Relaxed surfaces of CuInHfS4 (Imma)

Miller indices refer to the conventional cell with roughly a = 7.4 Å, b = 7.4 Å, c = 10.4 Å. A slab's termination, or an adsorbate's site, needn't be the most stable one. Unless it was free, the lattice is the bulk crystal's, which may come from another functional.

A (011) slab (4 Cu, 4 Hf, 4 In and 16 S atoms), relaxed in r2SCAN+rVV10 with the first 11 atoms held:
28
Lattice="7.2935 0 0 3.6468 6.451 0 0 0 26.3168" pbc="T T F"
S 3.647 2.169 11.957
S 7.294 2.25 12.013
S 5.452 5.33 11.989
S 9.135 5.33 11.989
Cu 7.294 6.45 12.768
In 3.647 4.347 13.549
Cu 7.294 2.243 14.33
S 7.294 0.073 15.141
S 5.452 3.363 15.109
S 9.135 3.363 15.109
S 7.294 6.444 15.085
In 7.294 2.23 7.066
S 1.755 1.159 9
S 5.538 1.159 9
Cu 3.647 0.029 9.074
S 3.647 4.216 9.072
S 7.294 4.258 9.064
In 7.294 0.007 10.517
Hf 1.832 3.205 10.479
Hf 5.462 3.205 10.479
In 3.647 2.209 16.622
Hf 5.477 5.52 16.673
Hf 9.11 5.52 16.673
Cu 7.294 2.291 17.84
S 3.647 4.473 18.006
S 1.84 1.112 18.1
S 5.453 1.112 18.1
S 7.294 4.499 18.06

A (011) slab (8 Cu, 8 Hf, 8 In and 32 S atoms), relaxed in r2SCAN+rVV10:
56
Lattice="7.4104 0 0 0.232 12.6985 0 0 0 27.0975" pbc="T T F"
In 1.925 1.082 7.088
S 0.13 2.093 9.041
S 5.679 5.368 8.954
S 7.488 8.424 9.019
S 3.926 8.483 8.965
S 2.111 11.715 9.042
S 3.688 2.081 9.088
S 1.867 5.225 9.068
S 5.705 11.622 9.099
Cu 5.625 3.187 9.158
Cu 1.998 9.51 9.22
Hf 7.457 6.328 10.387
In 3.852 6.381 10.432
Hf 5.688 9.473 10.398
Hf 1.883 3.194 10.504
Hf 3.935 12.667 10.515
In 0.243 12.696 10.563
S 1.958 7.373 11.926
S 5.539 1.022 12.019
S 1.969 1.114 12.029
S 3.745 4.245 11.968
S 0.098 4.264 11.988
S 5.803 7.468 11.999
S 7.546 10.55 11.98
S 3.928 10.578 11.993
Cu 5.601 3.182 12.756
Cu 2.007 9.495 12.766
In 1.994 5.365 13.526
In 5.806 11.611 13.572
Cu 1.967 1.096 14.341
Cu 5.793 7.482 14.332
S 0.059 0.014 15.11
S 3.823 0.034 15.13
S 5.599 3.164 15.068
S 2.029 3.256 15.079
S 0.254 6.427 15.118
S 3.872 6.398 15.105
S 1.997 9.508 15.099
S 5.842 9.603 15.172
In 0.147 4.281 16.534
Hf 5.684 1.084 16.594
Hf 3.865 4.309 16.583
Hf 2.112 7.504 16.7
Hf 0.343 10.648 16.71
In 3.948 10.596 16.666
Cu 1.943 1.091 17.94
Cu 5.802 7.467 17.877
S 3.879 2.197 18.009
S 2.094 5.354 17.999
S 5.933 11.752 18.029
S 7.438 2.185 18.057
S 5.688 5.261 18.055
S 3.874 8.493 18.133
S 0.312 8.553 18.078
S 2.121 11.608 18.144
In 5.643 3.196 20.009

A (013) slab (8 Cu, 8 Hf, 8 In and 32 S atoms), relaxed in r2SCAN+rVV10 with the first 24 atoms held:
56
Lattice="7.2935 0 0 3.6468 12.2563 0 0 0 28.9072" pbc="T T F"
S 7.294 2.214 11.767
S 3.647 2.257 11.856
S 5.488 8.343 11.915
S 9.099 8.343 11.915
In 7.294 6.646 12.635
S 1.805 4.948 13.355
S 5.488 4.948 13.355
S 3.647 11.034 13.413
S 7.294 11.077 13.502
Cu 3.647 1.108 13.867
In 7.294 3.323 14.227
Hf 5.47 9.451 14.227
Hf 9.117 9.451 14.227
Cu 3.647 5.538 14.586
S 3.647 7.825 14.951
S 7.294 7.868 15.04
S 1.805 1.698 15.098
S 5.488 1.698 15.098
In 0 0 15.818
S 5.452 10.559 16.539
S 9.135 10.559 16.539
S 3.647 4.389 16.597
S 7.294 4.431 16.686
Cu 7.294 6.719 17.051
S 1.895 2.658 8.675
S 5.399 2.657 8.675
Cu 7.294 1.844 9.484
In 3.646 1.012 9.61
S 5.485 11.514 9.983
S 9.1 11.513 9.983
S 3.647 5.414 10.173
S 7.294 5.431 10.273
Hf 1.843 3.844 10.851
Hf 5.451 3.844 10.851
In 7.292 10.16 11.074
Cu 3.645 12.075 11.231
Cu 3.647 7.282 11.306
Hf 1.823 2.795 17.471
Hf 5.471 2.795 17.471
In 3.647 9.016 17.455
Cu 7.294 11.105 17.836
S 3.647 1.176 18.164
S 7.294 1.226 18.178
S 5.418 7.231 18.168
S 9.169 7.231 18.168
In 3.647 5.489 19.12
S 1.799 3.889 19.771
S 5.494 3.889 19.771
S 3.647 9.995 19.947
S 7.294 10.002 19.884
Cu 7.294 5.132 20.324
Hf 5.502 8.3 20.324
Hf 9.085 8.3 20.324
In 3.647 1.943 20.872
S 3.647 6.924 21.382
S 7.294 7.02 21.525

A (121) slab (8 Cu, 8 Hf, 8 In and 32 S atoms), relaxed in r2SCAN+rVV10 with the first 19 atoms held:
56
Lattice="7.4104 0 0 -3.4318 12.2282 0 0 0 27.513" pbc="T T F"
Cu 1.953 2.842 11.789
S 5.609 5.012 12.155
S 2.022 5.1 12.177
S 3.891 11.107 12.227
S 0.251 11.105 12.262
Hf 2.068 9.469 12.979
S 0.245 7.831 13.732
S 3.885 7.833 13.696
S 5.546 1.61 13.781
S 1.959 1.699 13.803
Cu 5.615 3.868 14.17
In 0 0 14.55
Hf 3.705 0 14.55
In 1.989 6.114 14.55
Cu -1.636 8.36 14.929
S 2.02 10.53 15.296
S -1.568 10.618 15.318
S 0.093 4.395 15.403
S 3.733 4.397 15.368
S 1.99 2.558 7.213
S 5.741 2.76 7.598
In -1.823 7.518 7.899
In 3.656 1.111 8.445
Hf 0.234 1.367 8.491
Cu 1.846 4.348 8.521
S 2.312 11.84 8.587
S -1.662 11.683 8.925
S 0.065 5.609 9.042
S 3.756 5.542 9.112
Hf 5.652 4.057 9.693
Cu 2.765 10.464 10.232
S 3.861 2.338 10.64
S -1.731 8.318 10.586
S 0.032 2.351 10.689
S 2.095 8.379 10.671
Cu -1.653 10.612 10.948
In 5.546 0.659 11.425
In 0.097 6.661 11.412
Hf 3.933 6.734 11.369
Hf 1.968 2.809 16.132
S -1.612 7.106 16.762
S 0.148 1.095 16.914
S 3.644 1.059 16.859
S 1.927 7.077 17.11
Cu 5.584 2.007 17.391
Cu 1.934 9.375 17.366
Hf -0.001 5.321 17.746
In -1.736 11.447 17.689
In 3.844 5.509 17.809
S 1.86 3.848 18.444
S 5.617 3.868 18.554
S 3.848 9.918 18.603
S 0.167 10.139 18.729
Hf -1.622 8.485 18.754
S -0.538 6.604 20.043
S 4.778 6.751 20.235

A (001) slab (4 Cu, 4 Hf, 4 In and 16 S atoms), relaxed in r2SCAN+rVV10 with the first 14 atoms held:
28
Lattice="7.2935 0 0 0 7.3689 0 0 0 24.273" pbc="T T F"
S 1.805 5.527 10.113
S 5.488 5.527 10.113
In 0 0 10.197
In 0 3.684 10.197
S 1.805 1.842 10.281
S 5.488 1.842 10.281
Cu 3.647 5.527 11.478
S 3.647 0.063 12.795
Hf 1.823 1.842 12.845
Hf 5.47 1.842 12.845
S 3.647 3.621 12.795
S 0 0.063 12.894
S 0 3.621 12.894
Cu 0 5.527 14.212
S 3.647 3.797 7.427
S 3.647 7.257 7.427
S 0 3.818 7.454
S 0 7.236 7.454
Hf 1.858 5.527 7.697
Hf 5.436 5.527 7.697
Cu 3.647 1.842 8.789
Cu 0 1.842 15.31
In 3.647 3.938 15.349
In 3.647 7.115 15.349
S 2.088 1.842 15.435
S 5.206 1.842 15.435
S 1.781 5.527 15.746
S 5.512 5.527 15.746

A (110) slab (8 Cu, 8 Hf, 8 In and 32 S atoms), relaxed in r2SCAN+rVV10 with the first 16 atoms held:
56
Lattice="7.4104 0 0 -0.3148 14.8175 0 0 0 25.4561" pbc="T T F"
Cu 3.627 5.536 11.432
Cu 3.47 12.945 11.432
S 7.378 0.087 12.715
In 1.832 1.871 12.728
Hf 5.537 1.871 12.728
S 3.696 3.655 12.741
S 7.284 3.726 12.684
S 7.221 7.496 12.715
In 1.674 9.28 12.728
Hf 5.38 9.28 12.728
S 3.539 11.064 12.741
S 7.126 11.135 12.684
S 3.79 0.017 12.772
S 3.633 7.425 12.772
Cu 7.29 5.615 14.024
Cu 7.132 13.024 14.024
S 3.458 11.248 7.236
S -0.254 14.57 7.435
S 3.245 14.778 7.44
S -0.15 11.169 7.634
In 5.132 13.078 7.693
Hf 1.674 12.895 7.871
Cu 3.42 10.042 9.11
Cu 3.631 1.295 9.208
S 5.571 5.539 9.874
In 7.404 0.038 10.047
S 1.815 5.386 9.962
S 1.689 1.945 10.09
S 5.571 1.97 10.135
S 1.532 9.237 10.108
Hf 7.045 11.023 10.055
In 0.045 7.139 10.247
S 5.28 9.269 10.198
S 5.369 12.936 10.221
Hf 7.327 3.862 10.285
S 1.531 12.836 10.272
In 3.462 4.012 15.209
Hf 3.59 7.289 15.171
S 5.233 13.033 15.235
S 1.66 13.133 15.184
S 1.974 1.914 15.348
S 5.637 1.882 15.258
S 5.346 9.182 15.321
Hf 3.872 0.128 15.401
S 1.818 9.207 15.366
In 3.512 11.114 15.409
S 1.691 5.765 15.494
S 5.346 5.612 15.582
Cu -0.125 9.857 16.248
Cu 0.086 1.109 16.347
Hf 1.517 13.074 17.585
In 5.47 12.891 17.763
S 3.342 14.8 17.822
S -0.053 11.191 18.016
S 3.445 11.399 18.021
S -0.267 14.721 18.22
